Relaxed structures from a DFT study of a Si dangling bond (backed by three Si) near the interface of Si2N2O on Si(001)

They can include metastable forms and reference structures, such as a clean host or a free molecule. Learned potentials proposed many of the starting structures, and made any amorphous part.

A reaction's end (H9N50O25Si161, charge +1), relaxed in HSE06:
245
Lattice="11.5491 0 0 0 11.5491 0 -0.0578 0.2343 28.0609" pbc="T T T"
O 7.362 7.485 0.091
N 11.317 0.239 0.172
N 3.507 3.322 0.361
Si 9.502 3.936 0.711
Si 6.54 11.518 0.673
Si 5.898 7.632 0.85
Si 1.375 0.35 0.886
Si 5.099 3.694 0.931
Si 10.614 7.588 0.908
Si 1.467 7.759 0.912
Si 9.693 0.228 0.959
Si 2.085 4.013 1.131
H 9.717 8.926 1.145
Si 1.909 9.822 2.027
Si 5.814 1.817 2.122
Si 9.622 5.84 2.146
Si 5.946 9.659 2.074
Si 5.58 5.716 2.181
Si 9.526 2.133 2.278
Si 1.679 2.088 2.414
Si 1.944 5.958 2.377
Si 9.7 9.932 2.419
Si 3.9 9.76 3.384
Si 3.809 1.917 3.492
Si 7.616 5.825 3.468
Si 7.618 2.009 3.604
Si 11.498 5.752 3.619
Si 7.701 9.637 3.621
Si 0.129 9.697 3.614
Si 11.37 2.041 3.748
Si 3.841 5.927 3.707
Si 3.821 0.047 4.89
Si 7.681 0.065 4.942
Si 3.838 3.877 4.877
Si 7.67 3.948 4.917
Si 7.674 7.704 4.939
Si 11.528 7.736 4.936
Si 3.864 7.9 4.921
Si 11.496 0.059 5.002
Si 11.487 3.931 5.074
Si 1.915 0.06 6.292
Si 5.737 0.07 6.277
Si 1.939 3.891 6.285
Si 5.74 3.941 6.264
Si 9.544 3.938 6.349
Si 9.599 7.75 6.314
Si 1.926 7.783 6.282
Si 5.757 7.806 6.318
Si 9.574 11.591 6.344
Si 5.755 2.016 7.625
Si 1.939 5.824 7.621
Si 1.916 1.988 7.654
Si 9.581 1.995 7.673
Si 5.73 5.844 7.651
Si 9.585 5.839 7.703
Si 1.893 9.697 7.663
Si 5.758 9.728 7.677
Si 9.573 9.676 7.697
Si 3.839 2.02 9.001
Si 7.655 2.005 9.021
Si 11.528 2 9.002
Si 0.011 5.801 8.99
Si 3.819 5.819 9.026
Si 7.646 5.834 9.037
Si 3.824 9.717 9.028
Si 11.527 9.691 9.029
Si 7.654 9.722 9.065
Si 0.004 7.722 10.328
Si 3.822 7.757 10.339
Si -0.019 0.094 10.369
Si 3.834 0.126 10.374
Si 7.659 0.119 10.416
Si -0.007 3.899 10.403
Si 3.81 3.903 10.423
Si 7.66 3.901 10.419
Si 7.642 7.765 10.366
Si 9.613 7.728 11.64
Si 9.614 0.106 11.732
Si 1.911 0.166 11.727
Si 5.717 7.728 11.713
Si 1.915 7.759 11.7
Si 5.726 0.129 11.778
Si 1.89 3.898 11.822
Si 5.73 3.88 11.794
Si 9.611 3.893 11.767
Si 9.627 9.655 12.949
Si 1.906 9.743 12.955
Si 5.695 9.678 12.991
Si 5.744 5.817 13.114
Si 1.92 5.872 13.119
Si 9.574 5.86 13.061
Si 9.656 1.982 13.181
Si 1.886 1.996 13.266
Si 5.718 2.011 13.259
Si 7.669 9.544 14.204
Si 3.772 9.698 14.34
Si 0.001 9.827 14.28
Si 11.491 5.993 14.392
Si 7.732 1.942 14.528
Si 3.85 5.801 14.51
Si 7.673 5.78 14.466
Si 3.787 1.984 14.709
Si 11.514 2.039 14.694
Si 7.66 11.368 15.592
Si 3.775 7.805 15.72
Si 7.599 7.754 15.729
Si -0.022 8 15.667
Si -0.002 4.19 15.849
Si 7.816 3.895 15.898
Si 3.796 11.439 15.91
Si 11.438 11.491 15.942
Si 3.805 4.002 16.082
Si 9.555 8.228 16.907
Si 5.847 10.687 16.892
Si 1.852 7.866 17.082
Si 5.653 8.175 17.055
Si 5.896 3.664 17.225
Si 9.366 11.12 17.165
Si 9.729 4.429 17.311
Si 1.797 4.643 17.324
Si 1.829 11.102 17.26
O 9.292 1.002 18.005
N 1.687 6.303 18.024
N 1.905 9.445 17.98
N 9.106 9.593 18.047
N 6.088 2.191 18.259
H 10.049 3.356 18.274
O 5.327 7.256 18.417
O 1.497 3.498 18.482
Si 9.772 6.589 18.458
N 1.94 0.656 18.606
N 6.307 4.684 18.62
Si 6.159 0.495 18.721
N 8.266 7.162 19.086
Si 1.733 2.205 19.417
Si 5.504 5.972 19.413
Si 8.851 1.457 19.483
Si 6.642 3.257 19.503
Si 8.307 8.854 19.471
N 11.024 7.046 19.638
N 4.863 11.214 19.599
Si 3.322 0.342 19.705
Si 1.117 6.556 19.675
Si 1.662 9.453 19.683
N 7.499 0.48 19.873
H 7.908 6.681 19.905
O 6.824 9.394 19.923
N 3.373 2.049 19.965
N 8.245 3.015 19.962
N 4.11 5.13 19.989
O 0.089 9.654 20.037
N 2.111 7.906 20.334
O 10.121 1.169 20.446
N 2.535 10.624 20.606
Si 4.119 3.414 20.653
Si 10.852 8.399 20.716
Si 5.52 10.015 20.74
O 5.709 3.118 20.84
N 1.343 5.312 20.777
O 6.268 6.472 20.82
N 0.809 2.491 20.933
N 9.235 8.795 20.937
Si 3 5.473 21.23
N 4.734 8.594 21.427
Si 7.496 0.337 21.586
Si 10.847 2.069 21.584
Si 8.436 3.26 21.674
O 10.046 3.493 21.785
Si 1.343 3.903 21.779
Si 3.083 8.131 21.793
N 3.059 3.88 21.871
N 6.029 11.136 21.986
H 7.694 4.43 22.123
Si 5.91 7.451 22.091
O -0.03 8.183 22.186
Si 2.427 10.774 22.278
N 8.708 10.976 22.344
N 8.043 1.767 22.483
N 3.067 6.582 22.503
Si 8.686 9.292 22.475
N 7.167 8.479 22.733
O 1.082 11.424 22.84
O 3.615 11.711 22.752
N 2.587 9.25 22.978
Si 5.14 0.318 23.222
N 10.756 1.42 23.207
Si 9.144 0.718 23.396
N 5.173 2.028 23.39
H 6.042 2.54 23.372
N 0.806 4.267 23.436
N 5.385 6.386 23.454
H 6.751 8.867 23.579
Si 11.1 8.077 23.744
Si 0.813 1.084 23.88
O 7.948 6.057 23.858
N 9.736 9.13 23.915
N 2.197 2.126 23.958
Si 3.78 5.968 23.97
N 10.533 6.504 23.956
Si 3.872 2.605 24.288
N 3.496 4.313 24.434
Si 11.322 5.106 24.427
Si 6.528 5.985 24.603
Si 2.198 9.355 24.63
Si 1.893 3.679 24.659
Si 9.205 5.941 24.82
N 0.882 8.216 24.847
N 5.426 11.358 24.822
H 1.78 10.69 24.944
N 8.544 11.581 24.91
N 9.879 4.359 25.026
H 5.195 10.426 25.137
O 6.555 4.502 25.254
Si 9.216 10.043 25.276
O 0.558 0.71 25.444
N 3.217 6.785 25.392
O 3.466 9.297 25.721
O 6.426 7.147 25.752
N 0.679 5.538 25.878
Si 1.527 6.984 25.862
N 4.126 2.079 25.962
Si 5.426 0.991 26.058
N 6.872 1.972 26.141
O 8.104 9.201 26.127
O 8.891 6.681 26.235
N 9.798 1.75 26.347
N 1.635 3.244 26.331
O 10.413 10.489 26.298
Si 8.261 0.995 26.36
Si 10.974 0.477 26.535
Si 9.769 3.445 26.452
Si 6.883 3.636 26.605
Si 7.69 7.718 26.585
Si 3.573 7.944 26.622
Si 2.942 2.435 27.134
Si 0.807 4.423 27.248
N 8.379 3.893 27.376
N 2.018 7.669 27.383
H 10.181 7.915 27.546
O 5.457 11.69 27.461
O 5.799 4.227 27.605
N 10.795 4.003 27.702
O 4.722 8.023 27.722
O 2.396 1.021 27.786
N 8.144 0.317 28.012
